Relaxed structures: Fm-3m BaF2(111) on P21/m PbTi3O7(100)

5 cells of BaF2(111) on 2 of PbTi3O7(100), with [1-21] along [010]; the film is strained by +1.0% and −1.5% in the plane and +0.3% along its normal. The learned potential PET-MAD placed the film on the substrate, for up to three pairs of terminations. DFT then relaxed up to 6 Å on each side of the interface, with the rest of the substrate held and the rest of the film rigid, and the same atoms of each slab alone.

The interface (30 Ba, 60 F, 84 O, 12 Pb and 36 Ti atoms), relaxed in r2SCAN+rVV10:
222
Lattice="-7.6159 0 0 -3.8079 -10.7219 0 0 0 53.76" pbc="T T F"
Pb -8.748 -6.105 6.847
Pb -4.94 -6.105 6.847
O -6.558 -4.364 7.192
O -2.75 -4.364 7.192
O -6.712 -7.091 7.848
O -2.904 -7.091 7.848
O -6.649 -1.587 8.285
O -2.841 -1.587 8.285
O -8.573 -10.094 8.411
O -4.766 -10.094 8.411
Ti -6.632 -3.565 8.74
Ti -2.824 -3.565 8.74
Ti -4.746 -1.075 8.653
Ti -0.938 -1.075 8.653
O -8.545 -3.174 9.106
O -4.737 -3.174 9.106
Ti -6.695 -7.191 9.673
Ti -2.887 -7.191 9.673
O -6.663 -5.228 9.731
O -2.856 -5.228 9.731
O -8.589 -7.521 9.816
O -4.782 -7.521 9.816
O -10.489 -9.14 10.168
O -6.681 -9.14 10.168
Ti -8.583 -9.427 10.309
Ti -4.775 -9.427 10.309
O -4.755 -0.797 10.492
O -0.947 -0.797 10.492
O -6.653 -2.915 11.039
O -2.845 -2.915 11.039
Ti -4.751 -2.586 11.354
Ti -0.943 -2.586 11.354
O -6.674 -6.75 11.698
O -2.866 -6.75 11.698
Ti -6.653 -4.943 11.671
Ti -2.845 -4.943 11.671
O -8.562 -4.52 11.688
O -4.754 -4.52 11.688
O -8.578 -9.275 12.17
O -4.77 -9.275 12.17
O -4.76 -2.067 13.03
O -0.952 -2.067 13.03
Pb -10.472 -10.463 13.273
Pb -6.664 -10.463 13.273
Pb -8.568 -7.235 13.364
Pb -4.76 -7.235 13.364
O -6.664 -4.909 13.607
O -2.856 -4.909 13.607
O -10.472 -8.414 14.403
O -6.664 -8.414 14.403
O -4.76 -0.234 14.944
O -0.952 -0.234 14.944
O -6.664 -2.465 14.989
O -2.856 -2.465 14.989
Ti -4.76 -2.054 14.969
Ti -0.952 -2.054 14.969
Ti -6.664 -4.468 15.321
Ti -2.856 -4.468 15.321
O -8.568 -4.048 15.643
O -4.76 -4.048 15.643
O -6.664 -6.196 16.144
O -2.856 -6.196 16.144
Ti -10.472 -8.185 16.243
Ti -6.664 -8.185 16.243
O -8.568 -8.499 16.407
O -4.76 -8.499 16.407
O -10.472 -10.135 16.748
O -6.664 -10.135 16.748
Ti -8.568 -10.449 16.912
Ti -4.76 -10.449 16.912
O -4.76 -1.717 17.011
O -0.952 -1.717 17.011
O -6.664 -3.864 17.512
O -2.856 -3.864 17.512
Ti -8.568 -3.444 17.834
Ti -4.76 -3.444 17.834
O -6.664 -7.678 18.211
O -2.856 -7.678 18.211
Ti -6.664 -5.858 18.186
Ti -2.856 -5.858 18.186
O -8.568 -5.447 18.166
O -4.76 -5.447 18.166
O -8.568 -10.22 18.752
O -4.76 -10.22 18.752
O -8.568 -3.003 19.548
O -4.76 -3.003 19.548
Pb -6.664 -0.677 19.791
Pb -2.856 -0.677 19.791
Pb -8.568 -8.172 19.882
Pb -4.76 -8.172 19.882
O -6.664 -5.846 20.125
O -2.856 -5.846 20.125
O -6.65 -9.337 20.942
O -10.484 -9.347 20.957
O -4.761 -1.169 21.449
O -0.936 -1.151 21.447
O -6.666 -3.401 21.505
O -2.86 -3.405 21.505
Ti -8.569 -2.971 21.493
Ti -4.763 -2.974 21.514
Ti -6.651 -5.379 21.821
Ti -2.871 -5.381 21.823
O -8.572 -5.008 22.112
O -4.758 -5.011 22.117
O -6.629 -7.131 22.676
O -2.897 -7.14 22.706
Ti -10.461 -9.093 22.784
Ti -6.662 -9.08 22.778
O -8.565 -9.423 22.877
O -4.755 -9.405 22.958
O -2.842 -0.34 23.24
O -6.66 -0.353 23.297
Ti -4.731 -0.589 23.419
Ti -0.951 -0.579 23.404
O -4.768 -2.667 23.514
O -0.974 -2.66 23.461
O -6.648 -4.81 23.98
O -2.877 -4.79 24.023
Ti -8.55 -4.486 24.27
Ti -4.768 -4.476 24.407
O -8.594 -6.409 24.634
Ti -6.686 -6.873 24.679
Ti -2.853 -6.9 24.697
O -10.38 -8.626 24.791
O -6.778 -8.593 24.755
O -4.757 -6.431 24.84
O -0.96 -0.641 25.246
O -4.711 -0.528 25.222
Pb -2.765 -2.158 25.476
Pb -6.638 -1.912 25.526
O -8.533 -3.819 25.874
O -4.77 -3.879 26.036
F -6.888 -6.341 26.54
F -2.664 -6.692 26.704
Ba -8.648 -9.144 27.255
F -6.151 -9.107 27.55
F -6.277 -0.625 27.535
F -2.382 -2.545 27.864
Ba -4.959 -6.981 28.157
Ba -8.812 -4.92 28.227
Ba -1.091 -0.362 28.344
Ba -4.857 -2.614 28.517
F -3.419 -8.934 28.909
F -3.737 -0.378 29.046
F -7.528 -6.986 29.084
F -3.696 -4.878 29.135
F -7.362 -2.873 29.092
F -4.938 -6.979 30.81
F -8.776 -4.823 30.884
F -1.093 -0.512 30.893
F -4.922 -2.679 31.029
F -8.747 -9.104 31.056
Ba -3.59 -9.082 31.745
Ba -7.465 -6.998 31.736
Ba -3.648 -4.854 31.833
Ba -7.484 -2.696 31.817
Ba -3.659 -0.462 31.789
F -6.171 -9.108 32.682
F -9.979 -6.964 32.682
F -6.171 -4.819 32.682
F -2.363 -2.675 32.682
F -6.171 -0.53 32.682
F -3.657 -9.107 34.456
F -7.465 -6.962 34.456
F -3.657 -4.818 34.456
F -7.465 -2.674 34.456
F -3.657 -0.529 34.456
Ba -6.183 -9.107 35.351
Ba -9.991 -6.963 35.351
Ba -6.183 -4.819 35.351
Ba -2.375 -2.674 35.351
Ba -6.183 -0.53 35.351
F -8.71 -9.108 36.246
F -4.902 -6.964 36.246
F -8.71 -4.819 36.246
F -4.902 -2.675 36.246
F -1.094 -0.53 36.246
F -6.196 -9.107 38.02
F -10.004 -6.962 38.02
F -6.196 -4.818 38.02
F -2.388 -2.674 38.02
F -6.196 -0.529 38.02
Ba -8.722 -9.107 38.915
Ba -4.914 -6.963 38.915
Ba -8.722 -4.819 38.915
Ba -4.914 -2.674 38.915
Ba -1.106 -0.53 38.915
F -3.633 -9.108 39.81
F -7.441 -6.964 39.81
F -3.633 -4.819 39.81
F -7.441 -2.675 39.81
F -3.633 -0.53 39.81
F -8.734 -9.107 41.584
F -4.926 -6.962 41.584
F -8.734 -4.818 41.584
F -4.926 -2.674 41.584
F -1.118 -0.529 41.584
Ba -3.645 -9.108 42.49
Ba -7.453 -6.963 42.49
Ba -3.645 -4.819 42.49
Ba -7.453 -2.675 42.49
Ba -3.645 -0.53 42.49
F -6.164 -9.106 43.405
F -9.972 -6.962 43.405
F -6.164 -4.817 43.405
F -2.356 -2.673 43.405
F -6.164 -0.528 43.405
F -3.653 -9.109 45.137
F -7.46 -6.965 45.137
F -3.653 -4.82 45.137
F -7.46 -2.676 45.137
F -3.653 -0.531 45.137
Ba -6.179 -9.11 46.051
Ba -9.987 -6.966 46.051
Ba -6.179 -4.822 46.051
Ba -2.371 -2.677 46.051
Ba -6.179 -0.533 46.051
F -8.707 -9.107 46.883
F -4.899 -6.962 46.883
F -8.707 -4.818 46.883
F -4.899 -2.674 46.883
F -1.091 -0.529 46.883

The strained slab of Fm-3m BaF2(111) alone (30 Ba and 60 F atoms), relaxed in r2SCAN+rVV10:
90
Lattice="-7.6159 0 0 -3.8079 -10.7219 0 0 0 33.6" pbc="T T F"
F -10.01 -6.978 7.049
F -2.395 -2.69 7.049
F -6.203 -0.546 7.049
F -6.198 -9.12 7.051
F -6.201 -4.831 7.053
Ba -8.736 -9.122 7.882
Ba -4.928 -6.977 7.882
Ba -8.738 -4.834 7.883
Ba -4.93 -2.69 7.881
Ba -1.124 -0.547 7.883
F -3.64 -9.125 8.796
F -7.451 -6.978 8.796
F -3.641 -4.833 8.795
F -7.453 -2.691 8.796
F -3.64 -0.545 8.793
F -8.743 -9.118 10.528
F -4.935 -6.975 10.528
F -8.744 -4.832 10.529
F -4.937 -2.684 10.529
F -1.131 -0.543 10.529
Ba -3.654 -9.122 11.443
Ba -7.463 -6.978 11.444
Ba -3.654 -4.831 11.445
Ba -7.463 -2.688 11.445
Ba -3.654 -0.542 11.445
F -6.174 -9.12 12.35
F -9.982 -6.976 12.35
F -6.174 -4.831 12.35
F -2.366 -2.687 12.35
F -6.174 -0.543 12.35
F -3.66 -9.119 14.124
F -7.468 -6.975 14.124
F -3.66 -4.83 14.124
F -7.468 -2.686 14.124
F -3.66 -0.542 14.124
Ba -6.186 -9.12 15.02
Ba -9.994 -6.975 15.02
Ba -6.186 -4.831 15.02
Ba -2.378 -2.686 15.02
Ba -6.186 -0.542 15.02
F -8.713 -9.12 15.914
F -4.905 -6.976 15.914
F -8.713 -4.831 15.914
F -4.905 -2.687 15.914
F -1.097 -0.543 15.914
F -6.199 -9.119 17.688
F -10.007 -6.975 17.688
F -6.199 -4.83 17.688
F -2.391 -2.686 17.688
F -6.199 -0.542 17.688
Ba -8.725 -9.12 18.584
Ba -4.917 -6.975 18.584
Ba -8.725 -4.831 18.584
Ba -4.917 -2.686 18.584
Ba -1.109 -0.542 18.584
F -3.636 -9.12 19.478
F -7.444 -6.976 19.478
F -3.636 -4.831 19.478
F -7.444 -2.687 19.478
F -3.636 -0.543 19.478
F -8.737 -9.119 21.252
F -4.929 -6.975 21.252
F -8.737 -4.83 21.252
F -4.929 -2.686 21.252
F -1.121 -0.542 21.252
Ba -3.648 -9.12 22.159
Ba -7.456 -6.976 22.159
Ba -3.648 -4.831 22.159
Ba -7.456 -2.687 22.159
Ba -3.648 -0.542 22.159
F -6.167 -9.118 23.073
F -9.975 -6.974 23.073
F -6.167 -4.83 23.073
F -2.359 -2.685 23.073
F -6.167 -0.541 23.073
F -3.656 -9.121 24.806
F -7.464 -6.977 24.806
F -3.656 -4.832 24.806
F -7.464 -2.688 24.806
F -3.656 -0.544 24.806
Ba -6.182 -9.122 25.72
Ba -9.99 -6.978 25.72
Ba -6.182 -4.834 25.72
Ba -2.374 -2.689 25.72
Ba -6.182 -0.545 25.72
F -8.71 -9.119 26.551
F -4.902 -6.975 26.551
F -8.71 -4.83 26.551
F -4.902 -2.686 26.551
F -1.095 -0.541 26.551
